Relaxed structures from a DFT study of the aqueous cleavage of the Si-O bond of Si(OSiH3)2F-OSiH3 (a cluster model of SiO2) by HF2⁻; 3 further explicit waters

They can include metastable forms and fragments. Learned potentials proposed many of the starting structures.

The reactants' complex (3 F, 16 H, 6 O and 4 Si atoms, charge -1, singlet), relaxed in B3LYP-D4 in a continuum of water:
29
pbc="F F F"
F 2 -3.035 0.996
Si 1.013 -1.89 0.443
O 1.546 -0.509 1.088
Si 2.24 0.955 0.721
O -0.444 -2.283 0.987
Si -2.069 -2.458 0.745
O 1.149 -1.934 -1.156
Si 0.699 -1.506 -2.687
F -0.849 0.299 -0.606
F -1.661 1.377 1.241
O -0.412 0.251 3.355
O -0.18 2.492 -2.06
O -1.073 3.879 0.256
H 1.356 2.035 1.203
H 3.545 1.023 1.418
H 2.442 1.058 -0.741
H -2.359 -2.544 -0.704
H -2.79 -1.321 1.352
H -2.477 -3.717 1.411
H -0.758 -1.68 -2.864
H 1.422 -2.413 -3.608
H 1.096 -0.109 -2.958
H -1.25 0.803 0.298
H -0.9 0.681 2.616
H 0.334 -0.18 2.909
H -0.374 1.642 -1.604
H 0.782 2.489 -2.181
H -1.317 3.053 0.725
H -0.711 3.544 -0.592

The products' complex (3 F, 16 H, 6 O and 4 Si atoms, charge -1, singlet), relaxed in B3LYP-D4 in a continuum of water:
29
pbc="F F F"
F 0.851 -3.035 2.304
Si 0.631 -1.736 1.328
O 1.558 -1.576 -0.052
Si 3.112 -1.034 -0.269
O -0.511 -0.602 1.705
Si -0.489 0.831 2.519
O -0.651 1.509 -1.105
Si 0.338 2.828 -1.021
F 1.832 -0.91 2.249
F -0.524 -2.649 0.462
O -2.456 -1.827 -1.309
O -0.045 -0.797 -2.25
O -3.167 0.71 -0.4
H 3.251 0.397 0.084
H 3.398 -1.202 -1.714
H 4.071 -1.845 0.517
H 0.514 1.765 1.959
H -0.2 0.616 3.959
H -1.836 1.43 2.385
H 1.681 2.468 -0.504
H -0.315 3.791 -0.106
H 0.505 3.457 -2.358
H -0.928 -1.207 -2.088
H -2.794 -0.962 -0.975
H 0.526 -1.196 -1.56
H -0.356 0.671 -1.573
H -2.296 1.115 -0.624
H -3.808 1.154 -0.976
H -1.893 -2.165 -0.585

An intermediate (3 F, 16 H, 6 O and 4 Si atoms, charge -1, singlet), relaxed in B3LYP-D4 in a continuum of water:
29
pbc="F F F"
F 0.575 -1.859 0.761
Si 0.04 -0.826 -0.565
O 0.096 -2.131 -1.591
Si 0.503 -3.716 -1.406
O -1.355 -0.492 0.301
Si -1.897 -1.074 1.756
O 1.403 0.121 -0.335
Si 2.69 -0.059 0.694
F -0.474 0.184 -1.817
F 0.043 2.537 2.448
O -2.75 1.784 -0.434
O 1.348 2.666 -1.414
O -0.659 3.371 0.283
H 1.912 -3.873 -0.972
H 0.343 -4.353 -2.736
H -0.39 -4.403 -0.442
H -2.084 -2.543 1.715
H -0.993 -0.708 2.869
H -3.214 -0.43 1.979
H 3.597 1.079 0.404
H 2.279 0.01 2.114
H 3.415 -1.325 0.436
H 1.353 1.713 -1.163
H -2.938 1.828 -1.384
H 0.059 3.171 -0.373
H 1.074 2.681 -2.344
H -0.25 2.877 1.536
H -1.443 2.84 -0.015
H -2.282 0.927 -0.305

An intermediate (3 F, 16 H, 6 O and 4 Si atoms, charge -1, singlet), relaxed in B3LYP-D4 in a continuum of water:
29
pbc="F F F"
F -2.095 1.513 0.821
Si -0.896 0.368 0.494
O -1.67 -0.272 -0.919
Si -3.194 -0.553 -1.415
O 0.053 1.48 -0.468
Si -0.152 1.862 -2.048
O 0.431 -0.987 0.163
Si 0.189 -2.272 -0.898
F -1.674 -0.773 1.492
F 0.031 0.838 1.854
O 2.603 1.948 0.341
O 1.582 -0.464 3.647
O 2.758 -0.654 1.132
H -3.947 0.709 -1.64
H -3.129 -1.292 -2.702
H -3.964 -1.376 -0.445
H -1.534 2.302 -2.366
H 0.76 3.003 -2.329
H 0.219 0.76 -2.971
H 1.359 -3.152 -0.654
H -1.045 -3.006 -0.56
H 0.202 -1.848 -2.311
H 0.892 -0.029 3.1
H 2.609 2.582 1.074
H 1.182 -1.298 3.938
H 2.546 -0.666 2.094
H 2.858 0.307 0.908
H 1.379 -0.864 0.563
H 1.645 1.831 0.105

An intermediate (3 F, 16 H, 6 O and 4 Si atoms, charge -1, singlet), relaxed in B3LYP-D4 in a continuum of water:
29
pbc="F F F"
F -2.632 -1.815 -0.088
Si -1.229 -0.906 -0.243
O -0.662 -1.786 -1.513
Si -1.105 -3.122 -2.378
O -0.73 -1.197 1.286
Si 0.638 -1.281 2.202
O 0.304 0.184 -0.547
Si 1.45 -0.077 -1.76
F -2.102 0.448 -0.495
F 0.399 2.298 0.574
O -1.305 3.206 -1.336
O -1.447 2.183 2.532
O 2.8 2.367 1.768
H -1.231 -4.299 -1.487
H -2.388 -2.885 -3.079
H -0.03 -3.358 -3.369
H 1.76 -1.833 1.406
H 0.349 -2.177 3.344
H 1.006 0.061 2.71
H 2.413 1.035 -1.585
H 0.837 0.007 -3.101
H 2.134 -1.367 -1.553
H -0.645 3.009 -0.636
H -1.819 2.385 -1.379
H -1.066 1.626 3.226
H 2.791 1.602 2.362
H -0.753 2.219 1.835
H 1.915 2.348 1.336
H 0.349 1.125 -0.031
